Relaxed structures: Cmc21 BaZnF4(010) on Pnma LaScO3(001)

2 cells of BaZnF4(010) on 1 of LaScO3(001), with [001] along [100]; the film is strained by +0.4% and −4.1% in the plane and +2.2% along its normal. The learned potential PET-MAD placed the film on the substrate, for up to three pairs of terminations. DFT then relaxed up to 6 Å on each side of the interface, with the rest of the substrate held and the rest of the film rigid, and the same atoms of each slab alone.

The interface (12 Ba, 48 F, 14 La, 42 O, 14 Sc and 12 Zn atoms), relaxed in r2SCAN+rVV10:
142
Lattice="5.7861 0 0 0 8.0829 0 0 0 56" pbc="T T F"
O 2.027 0.126 7.601
O 2.025 3.919 7.597
O 0.11 6.065 8.042
La 2.761 6.067 8.34
La 3.05 2.028 8.414
Sc 0.2 4.091 8.498
Sc 0.201 8.038 8.499
O 5.535 2.023 8.64
O 4.121 4.442 9.606
O 4.125 7.679 9.61
O 1.122 4.363 10.233
O 1.125 7.756 10.23
O 2.673 2.022 10.71
La 5.508 6.062 11.184
La 0.252 2.023 11.334
Sc 2.917 4.045 11.27
Sc 2.918 8.081 11.27
O 3.098 6.063 11.829
O 4.594 0.462 12.443
O 4.593 3.58 12.443
O 1.713 0.427 12.944
O 1.713 3.614 12.944
O 0.188 6.062 13.537
La 3.147 2.021 14.039
Sc 0 0 14.101
Sc 0 4.041 14.101
La 2.639 6.062 14.163
O 5.598 2.021 14.665
O 4.073 4.469 15.257
O 4.073 7.655 15.257
O 1.18 4.469 15.78
O 1.18 7.655 15.78
O 2.705 2.021 16.373
Sc 2.893 0 16.937
Sc 2.893 4.041 16.937
La 5.532 6.062 16.875
La 0.254 2.021 16.999
O 3.081 6.062 17.501
O 4.606 0.427 18.094
O 4.606 3.614 18.094
O 1.713 0.427 18.616
O 1.713 3.614 18.616
O 0.188 6.062 19.209
La 3.147 2.021 19.711
Sc 0 0 19.773
Sc 0 4.041 19.773
La 2.639 6.062 19.835
O 5.598 2.021 20.337
O 4.073 4.469 20.93
O 4.073 7.655 20.93
O 1.196 4.458 21.437
O 1.197 7.665 21.437
O 2.717 2.021 22.11
La 5.528 6.062 22.534
Sc 2.88 4.053 22.605
Sc 2.88 8.071 22.605
La 0.274 2.021 22.703
O 3.068 6.062 23.128
O 4.712 0.232 23.604
O 4.711 3.809 23.605
O 1.745 0.339 24.352
O 1.744 3.702 24.351
O 0.245 6.062 25.105
Sc 5.641 0.021 25.335
Sc 5.64 4.02 25.335
La 3.068 2.021 25.545
La 2.733 6.062 25.46
O 5.588 2.021 25.558
O 3.876 4.184 26.373
O 3.876 7.941 26.374
F 2.239 2.022 27.914
F 2.172 6.062 27.955
F 5.208 6.062 28.435
F 5.162 2.02 28.489
Ba 3.746 4.065 28.96
Ba 3.746 8.059 28.96
Zn 0.986 2.022 29.535
Zn 0.976 6.063 29.561
F 1.014 0.009 29.73
F 1.012 4.036 29.731
F 2.754 2.02 30.553
F 2.746 6.061 30.577
F 5.71 2.02 31.291
F 5.689 6.064 31.281
F 3.9 0.001 32.057
F 3.902 4.042 32.057
Zn 3.866 2.021 32.209
Zn 3.863 6.062 32.223
Ba 0.772 0.003 33.041
Ba 0.772 4.038 33.04
F 2.331 2.026 33.425
F 2.331 6.068 33.425
F 5.029 2.012 33.835
F 5.029 6.054 33.835
F 2.135 4.028 35.311
F 2.135 8.069 35.311
F 5.222 0.006 35.725
F 5.222 4.047 35.725
Ba 3.655 2.017 36.088
Ba 3.655 6.058 36.088
Zn 0.966 4.029 36.951
Zn 0.966 8.071 36.951
F 1.016 2.011 37.121
F 1.016 6.052 37.121
F 2.845 4.032 37.809
F 2.845 8.073 37.809
F 5.736 4.027 38.658
F 5.736 8.069 38.658
F 3.907 2.013 39.345
F 3.907 6.054 39.345
Zn 3.858 4.032 39.517
Zn 3.858 8.073 39.517
Ba 0.762 2.019 40.378
Ba 0.762 6.06 40.378
F 2.331 0.006 40.744
F 2.331 4.047 40.744
F 5.029 4.033 41.154
F 5.029 8.074 41.154
F 2.135 2.007 42.631
F 2.135 6.048 42.631
F 5.222 2.027 43.044
F 5.222 6.068 43.044
Ba 3.655 4.037 43.408
Ba 3.655 8.079 43.408
Zn 0.97 2.017 44.25
Zn 0.97 6.058 44.25
F 1.014 4.038 44.461
F 1.014 8.08 44.461
F 2.792 2.018 45.178
F 2.792 6.059 45.178
F 5.602 2.014 45.86
F 5.602 6.055 45.86
F 3.827 4.039 46.694
F 3.827 8.08 46.694
Zn 3.788 2.018 46.955
Zn 3.788 6.059 46.955
Ba 0.715 4.037 47.476
Ba 0.715 8.079 47.476
F 2.179 2.016 48.034
F 2.179 6.058 48.034
F 5.096 2.018 48.416
F 5.096 6.059 48.416

The strained slab of Cmc21 BaZnF4(010) alone (12 Ba, 48 F and 12 Zn atoms), relaxed in r2SCAN+rVV10:
72
Lattice="5.7861 0 0 0 8.0829 0 0 0 33.6" pbc="T T F"
F 2.187 2.027 6.617
F 2.187 6.053 6.618
F 5.043 2.014 6.988
F 5.042 6.066 6.988
Ba 3.581 -0.001 7.567
Ba 3.598 4.041 7.573
Zn 0.867 2.021 8.064
Zn 0.866 6.06 8.064
F 0.898 -0.001 8.332
F 0.889 4.04 8.332
F 2.66 2.02 9.185
F 2.66 6.057 9.185
F 5.634 2.019 9.833
F 5.633 6.062 9.833
F 3.863 0 10.567
F 3.867 4.041 10.568
Zn 3.826 2.02 10.792
Zn 3.826 6.062 10.791
Ba 0.739 0 11.581
Ba 0.738 4.042 11.583
F 2.292 2.026 11.992
F 2.292 6.067 11.992
F 4.99 2.012 12.402
F 4.99 6.053 12.402
F 2.097 4.027 13.879
F 2.097 8.069 13.879
F 5.184 0.006 14.292
F 5.184 4.047 14.292
Ba 3.616 2.017 14.655
Ba 3.616 6.058 14.655
Zn 0.927 4.029 15.518
Zn 0.927 8.071 15.518
F 0.977 2.011 15.688
F 0.977 6.052 15.688
F 2.806 4.031 16.376
F 2.806 8.073 16.376
F 5.697 4.027 17.225
F 5.697 8.068 17.225
F 3.868 2.012 17.912
F 3.868 6.054 17.912
Zn 3.82 4.032 18.084
Zn 3.82 8.073 18.084
Ba 0.724 2.018 18.945
Ba 0.724 6.06 18.945
F 2.292 0.005 19.311
F 2.292 4.047 19.311
F 4.99 4.033 19.721
F 4.99 8.074 19.721
F 2.097 2.007 21.198
F 2.097 6.048 21.198
F 5.184 2.026 21.612
F 5.184 6.068 21.612
Ba 3.616 4.037 21.975
Ba 3.616 8.079 21.975
Zn 0.931 2.017 22.817
Zn 0.931 6.058 22.817
F 0.975 4.038 23.029
F 0.975 8.079 23.029
F 2.753 2.017 23.745
F 2.753 6.059 23.745
F 5.564 2.013 24.427
F 5.564 6.055 24.427
F 3.788 4.038 25.261
F 3.788 8.08 25.261
Zn 3.749 2.017 25.522
Zn 3.749 6.059 25.522
Ba 0.676 4.037 26.043
Ba 0.676 8.079 26.043
F 2.14 2.016 26.601
F 2.14 6.058 26.601
F 5.057 2.017 26.983
F 5.057 6.059 26.983

The interface (12 Ba, 48 F, 14 La, 42 O, 14 Sc and 12 Zn atoms), relaxed in r2SCAN+rVV10:
142
Lattice="5.7861 0 0 0 8.0829 0 0 0 53.76" pbc="T T F"
O 3.635 0.083 6.593
O 1.977 3.937 6.661
O 0.246 6.12 7.104
La 2.69 6.165 7.504
La 3.037 2.162 7.552
Sc 0.191 4.121 7.579
Sc 5.449 8.001 7.551
O 5.593 2.027 7.833
O 4.074 4.418 8.628
O 4.284 7.495 9.036
O 1.315 7.734 9.077
O 1.11 4.314 9.335
O 2.726 2.021 9.863
La 5.61 6.052 10.338
La 0.249 2.026 10.416
Sc 2.928 4.052 10.4
Sc 2.899 8.072 10.422
O 3.047 6.041 10.983
O 4.627 3.619 11.531
O 4.588 0.496 11.611
O 1.713 0.427 12.073
O 1.713 3.614 12.073
O 0.188 6.062 12.666
Sc 0 0 13.23
La 3.147 2.021 13.168
Sc 0 4.041 13.23
La 2.639 6.062 13.292
O 5.598 2.021 13.794
O 4.073 4.469 14.387
O 4.073 7.655 14.387
O 1.18 4.469 14.91
O 1.18 7.655 14.91
O 2.705 2.021 15.502
La 5.532 6.062 16.004
Sc 2.893 0 16.066
La 0.254 2.021 16.129
Sc 2.893 4.041 16.066
O 3.081 6.062 16.631
O 4.606 0.427 17.223
O 4.606 3.614 17.223
O 1.713 0.427 17.746
O 1.713 3.614 17.746
O 0.188 6.062 18.338
La 3.147 2.021 18.84
Sc 0 0 18.903
Sc 0 4.041 18.903
La 2.639 6.062 18.965
O 5.598 2.021 19.467
O 4.073 4.469 20.059
O 4.073 7.655 20.059
O 1.194 7.613 20.524
O 1.151 4.423 20.615
O 2.784 2.045 21.188
Sc 2.884 0.003 21.694
Sc 2.872 4.036 21.724
La 5.524 6.062 21.711
La 0.164 2.053 21.822
O 3.003 6.059 22.244
O 4.664 3.797 22.845
O 4.491 0.281 23.026
O 1.543 0.579 23.119
O 1.744 3.699 23.545
O 0.123 6.079 24.15
Sc 0.298 0.055 24.513
La 3.107 1.943 24.593
Sc 5.67 3.996 24.606
La 2.772 5.884 24.559
O 5.543 1.967 24.831
O 3.846 4.075 25.547
O 2.104 7.904 25.607
F 1.127 5.162 26.598
F 1.57 2.232 26.93
F 4.22 6.234 27.064
F 4.221 1.821 27.203
Ba 3.037 3.997 27.994
Ba 2.783 8.056 28.039
Zn 0.035 5.92 28.106
Zn 0.08 1.969 28.163
F 0.127 7.971 28.347
F 5.662 3.953 28.692
F 1.659 5.941 29.341
F 1.604 1.984 29.505
F 4.571 1.81 29.94
F 4.548 6.077 29.881
F 2.946 3.962 30.88
F 2.79 7.978 30.93
Zn 2.865 1.925 31.022
Zn 2.853 5.974 30.999
Ba 5.584 3.937 31.745
Ba 5.565 7.987 31.789
F 1.327 1.927 32.195
F 1.327 5.968 32.195
F 4.026 1.913 32.605
F 4.026 5.954 32.605
F 1.132 3.928 34.081
F 1.132 7.97 34.081
F 4.219 3.948 34.495
F 4.219 7.989 34.495
Ba 2.652 1.917 34.858
Ba 2.652 5.959 34.858
Zn 5.749 3.93 35.721
Zn 5.749 7.971 35.721
F 0.012 1.911 35.891
F 0.012 5.953 35.891
F 1.842 3.932 36.579
F 1.842 7.973 36.579
F 4.732 3.928 37.428
F 4.732 7.969 37.428
F 2.904 1.913 38.115
F 2.904 5.955 38.115
Zn 2.855 3.932 38.287
Zn 2.855 7.974 38.287
Ba 5.545 1.919 39.148
Ba 5.545 5.961 39.148
F 1.327 3.947 39.514
F 1.327 7.989 39.514
F 4.026 3.933 39.924
F 4.026 7.975 39.924
F 1.132 1.907 41.401
F 1.132 5.949 41.401
F 4.219 1.927 41.815
F 4.219 5.968 41.815
Ba 2.652 3.938 42.178
Ba 2.652 7.979 42.178
Zn 5.753 1.917 43.02
Zn 5.753 5.959 43.02
F 0.01 3.939 43.231
F 0.01 7.98 43.231
F 1.789 1.918 43.948
F 1.789 5.96 43.948
F 4.599 1.914 44.63
F 4.599 5.956 44.63
F 2.824 3.939 45.464
F 2.824 7.981 45.464
Zn 2.785 1.918 45.725
Zn 2.785 5.959 45.725
Ba 5.497 3.938 46.246
Ba 5.497 7.979 46.246
F 1.176 1.917 46.804
F 1.176 5.958 46.804
F 4.092 1.918 47.186
F 4.092 5.96 47.186
